Relaxed structures from a DFT study of interstitial F in amorphous In-Zn oxide (In:Zn = 1:2)

They can include metastable forms and reference structures, such as a clean host or a free molecule. Learned potentials proposed many of the starting structures, and made any amorphous part.

A periodic cell (FIn24O84Zn48, charge -1), relaxed in r2SCAN:
157
Lattice="12.4378 0 0 0 12.4378 0 0 0 12.4378" pbc="T T T"
O 0.002 1.99 0.11
In 2.29 2.364 0.075
Zn 4.524 7.645 0.139
O 2.076 0.2 0.222
In 11.395 8.267 0.231
In 12.402 12.217 0.185
O 10.302 12.05 0.44
O 6.491 0.908 0.701
F 6.832 7.511 0.774
O 4.566 10.747 0.889
Zn 8.378 1.538 1.03
O 7.7 10.169 1.137
Zn 10.234 5.541 1.188
Zn 5.87 2.994 1.417
O 8.45 4.726 1.401
Zn 6.347 11.537 1.379
O 3.735 3.017 1.51
O 1.651 5.906 1.62
O 9.876 7.482 1.623
Zn 2.922 11.698 1.627
Zn 1.859 7.971 1.798
Zn 11.739 2.505 1.857
In 3.697 5.309 1.952
Zn 7.162 5.975 2.097
O 4.184 7.525 2.129
O 12.389 8.433 2.087
O 10.021 1.675 2.231
Zn 4.066 9.475 2.346
O 11.191 4.381 2.372
O 5.667 4.812 2.37
O 2.198 9.998 2.388
O 12.281 11.959 2.356
Zn 10.249 12.149 2.432
O 7.413 2.452 2.601
In 8.471 8.918 2.598
O 1.097 2.603 2.721
Zn 0.348 10.168 2.966
In 9.158 3.534 3.093
Zn 11.13 7.471 3.244
O 6.122 12.072 3.246
O 3.028 0.376 3.292
Zn 1.012 0.688 3.349
In 0.723 4.812 3.269
O 7.18 7.469 3.359
O 9.242 10.826 3.416
In 3.198 2.558 3.603
O 2.828 4.701 3.845
Zn 5.322 7.742 3.84
Zn 6.477 1.473 3.944
Zn 4.491 11.705 4.127
O 4.737 9.62 4.184
Zn 6.041 4.58 4.316
O 9.654 8.009 4.335
O 8.053 4.913 4.434
O 12.311 6.472 4.356
O 5.159 2.811 4.465
Zn 7.411 11.332 4.472
O 11.984 9.766 4.736
O 9.942 2.729 4.891
Zn 8.206 6.87 4.976
O 2.584 7.757 5.046
O 5.225 6.262 5.087
O 0.459 0.709 5.186
Zn 0.724 8.205 5.186
O 0.306 3.991 5.256
Zn 3.275 5.968 5.326
In 9.873 9.875 5.285
Zn 11.755 2.265 5.393
O 7.686 9.704 5.357
O 7.341 0.603 5.46
Zn 9.191 1.12 5.6
O 2.811 2.142 5.749
Zn 12.247 11.443 5.835
In 3.514 9.494 5.921
Zn 2.385 0.241 5.98
Zn 8.465 3.888 6.029
O 4.167 11.755 5.993
O 10.186 11.959 5.989
O 1.74 10.736 6.109
In 11.789 5.597 6.276
Zn 4.626 2.961 6.366
O 6.417 4.218 6.754
In 1.622 3.496 6.851
O 3.427 4.684 6.878
Zn 6.002 6.16 6.869
O 7.747 7.124 6.903
O 12.411 7.523 6.886
O 9.981 4.881 6.99
O 8.512 2.32 7.249
In 7.262 9.314 7.295
Zn 7.096 0.876 7.446
O 11.947 2.441 7.376
O 9.795 9.514 7.405
O 2.57 8.628 7.703
O 5.098 9.754 7.685
O 5.105 1.612 7.807
O 12.119 11.559 7.897
O 0.712 5.152 7.975
O 7.67 11.505 7.988
In 4.595 11.907 8.029
Zn 11.29 8.472 8.075
In 9.878 11.631 8.072
Zn 8.878 6.064 8.152
Zn 1.365 7.057 8.232
In 1.525 10.425 8.214
In 10.158 3.129 8.373
O 2.526 12.3 8.437
O 5.25 6.851 8.524
In 6.714 3.43 8.642
In 0.261 1.002 8.687
Zn 3.807 5.446 8.654
O 1.835 2.548 8.774
O 10.202 7.121 9.104
O 10.347 1.098 9.222
Zn 3.717 2.369 9.232
In 3.975 8.469 9.19
O 8.493 4.381 9.297
O 0.281 9.122 9.346
O 7.466 8.996 9.385
O 4.833 4.007 9.503
O 7.128 1.654 9.598
Zn 0.871 4.062 9.649
O 2.625 6.648 9.689
Zn 9.382 8.791 9.703
Zn 7.019 10.916 9.761
O 11.36 3.931 10.007
Zn 6.479 7.423 9.988
O 9.953 10.678 9.977
O 5.231 11.7 10.086
Zn 11.837 10.705 10.203
O 2.814 10.226 10.267
Zn 8.823 1.023 10.414
Zn 11.081 5.915 10.381
O 0.479 12.363 10.472
Zn 2.531 12.281 10.604
O 3.716 1.488 10.974
O 5.108 8.567 10.975
O 6.975 5.983 11.096
Zn 1.429 9.122 11.148
O 7.761 12.007 11.146
In 5.86 1.13 11.191
Zn 5.263 4.782 11.276
Zn 11.093 2.691 11.446
O 1.746 4.048 11.36
Zn 4.476 10.394 11.433
In 8.209 4.25 11.542
O 12.39 6.86 11.475
O 9.517 8.657 11.685
O 9.222 2.399 11.827
O 9.749 5.699 11.767
In 1.93 6.088 11.776
O 6.32 3.295 11.926
O 12.354 10.069 12.044
Zn 8.382 7.136 12.061
In 9.044 10.689 12.055
O 4.033 5.745 12.312
O 2.468 8.085 12.36

A periodic cell (FIn24O84Zn48, charge -1), relaxed in HSE06:
157
Lattice="12.4378 0 0 0 12.4378 0 0 0 12.4378" pbc="T T T"
O 0.003 1.995 0.121
In 2.297 2.366 0.056
Zn 4.486 7.629 0.123
O 2.074 0.217 0.217
In 11.402 8.276 0.227
In 12.412 12.224 0.188
O 10.329 12.023 0.433
O 6.487 0.901 0.685
F 6.86 7.506 0.768
O 4.567 10.74 0.89
Zn 8.36 1.565 1.021
O 7.728 10.179 1.147
Zn 10.221 5.545 1.206
Zn 5.862 3.016 1.416
O 8.448 4.725 1.417
Zn 6.345 11.532 1.384
O 3.706 3.019 1.51
O 1.644 5.893 1.622
O 9.89 7.492 1.618
Zn 2.927 11.705 1.616
Zn 1.846 7.963 1.785
Zn 11.734 2.509 1.865
In 3.68 5.306 1.945
Zn 7.153 5.978 2.097
O 4.175 7.522 2.122
O 12.384 8.436 2.08
O 10.004 1.674 2.221
Zn 4.05 9.469 2.348
O 11.187 4.38 2.383
O 5.646 4.826 2.365
O 2.194 10.002 2.37
O 12.292 11.966 2.353
Zn 10.257 12.146 2.419
O 7.402 2.463 2.596
In 8.485 8.918 2.594
O 1.075 2.61 2.77
Zn 0.349 10.169 2.961
In 9.152 3.526 3.094
O 3.031 0.382 3.288
In 0.716 4.808 3.277
Zn 11.137 7.485 3.254
O 6.118 12.061 3.254
Zn 1.017 0.687 3.364
O 7.182 7.486 3.351
O 9.249 10.821 3.421
In 3.185 2.563 3.604
O 2.821 4.701 3.834
Zn 5.32 7.741 3.833
Zn 6.472 1.469 3.932
Zn 4.487 11.699 4.137
O 4.71 9.611 4.193
Zn 6.037 4.576 4.304
O 9.646 8.024 4.323
O 8.05 4.907 4.433
O 12.3 6.458 4.364
O 5.148 2.808 4.452
Zn 7.437 11.343 4.467
O 11.981 9.759 4.735
O 9.949 2.724 4.882
Zn 8.2 6.876 4.965
O 5.232 6.26 5.083
O 2.581 7.755 5.08
O 0.462 0.704 5.2
Zn 0.717 8.194 5.204
O 0.327 3.998 5.276
Zn 3.285 5.961 5.316
In 9.871 9.874 5.288
O 7.357 0.617 5.444
Zn 11.771 2.279 5.403
O 7.694 9.721 5.38
Zn 9.204 1.123 5.613
O 2.812 2.145 5.746
Zn 12.244 11.439 5.842
In 3.498 9.496 5.926
Zn 2.383 0.241 5.992
Zn 8.48 3.889 6.029
O 4.154 11.738 6.005
O 10.187 11.951 5.998
O 1.732 10.725 6.122
In 11.807 5.583 6.288
Zn 4.634 2.951 6.36
O 6.422 4.207 6.768
In 1.64 3.494 6.855
O 3.432 4.678 6.879
Zn 6.011 6.151 6.865
O 7.746 7.126 6.899
O 12.41 7.5 6.899
O 9.998 4.881 6.992
O 8.517 2.324 7.254
In 7.254 9.319 7.297
Zn 7.095 0.878 7.426
O 11.936 2.447 7.389
O 9.816 9.515 7.4
O 2.574 8.647 7.717
O 5.102 9.757 7.691
O 5.109 1.583 7.797
O 12.123 11.568 7.906
O 0.732 5.142 7.971
O 7.682 11.514 7.98
In 4.586 11.892 8.035
Zn 8.897 6.07 8.142
Zn 11.299 8.468 8.081
In 9.881 11.618 8.069
Zn 1.379 7.053 8.229
In 1.523 10.432 8.217
In 10.154 3.13 8.377
O 2.536 12.284 8.44
O 5.244 6.858 8.514
In 6.723 3.43 8.646
In 0.228 1.005 8.689
Zn 3.819 5.443 8.655
O 1.83 2.527 8.761
O 10.199 7.131 9.114
O 10.337 1.096 9.21
Zn 3.722 2.36 9.223
In 3.975 8.468 9.184
O 8.493 4.376 9.294
O 0.285 9.142 9.344
O 7.461 9 9.374
O 4.844 4 9.498
O 7.113 1.667 9.612
Zn 0.865 4.039 9.638
O 2.63 6.647 9.689
Zn 9.372 8.802 9.704
Zn 7.029 10.936 9.746
O 11.357 3.926 10.004
Zn 6.465 7.429 9.982
O 9.956 10.68 9.97
O 5.238 11.706 10.085
Zn 11.837 10.714 10.21
O 2.82 10.235 10.277
Zn 8.814 1.031 10.408
Zn 11.068 5.914 10.394
O 0.469 12.384 10.472
Zn 2.519 12.288 10.592
O 3.723 1.492 10.971
O 5.089 8.559 10.966
O 6.986 5.989 11.081
Zn 1.436 9.133 11.145
O 7.777 11.999 11.143
In 5.857 1.133 11.191
Zn 5.274 4.787 11.272
O 1.741 4.042 11.355
Zn 4.486 10.393 11.428
Zn 11.093 2.691 11.45
In 8.206 4.255 11.536
O 12.381 6.851 11.493
O 9.529 8.669 11.688
O 9.217 2.411 11.818
O 9.742 5.681 11.778
In 1.917 6.075 11.773
O 6.33 3.305 11.934
O 12.363 10.071 12.043
Zn 8.404 7.135 12.06
In 9.05 10.693 12.054
O 4.017 5.727 12.309
O 2.45 8.062 12.35
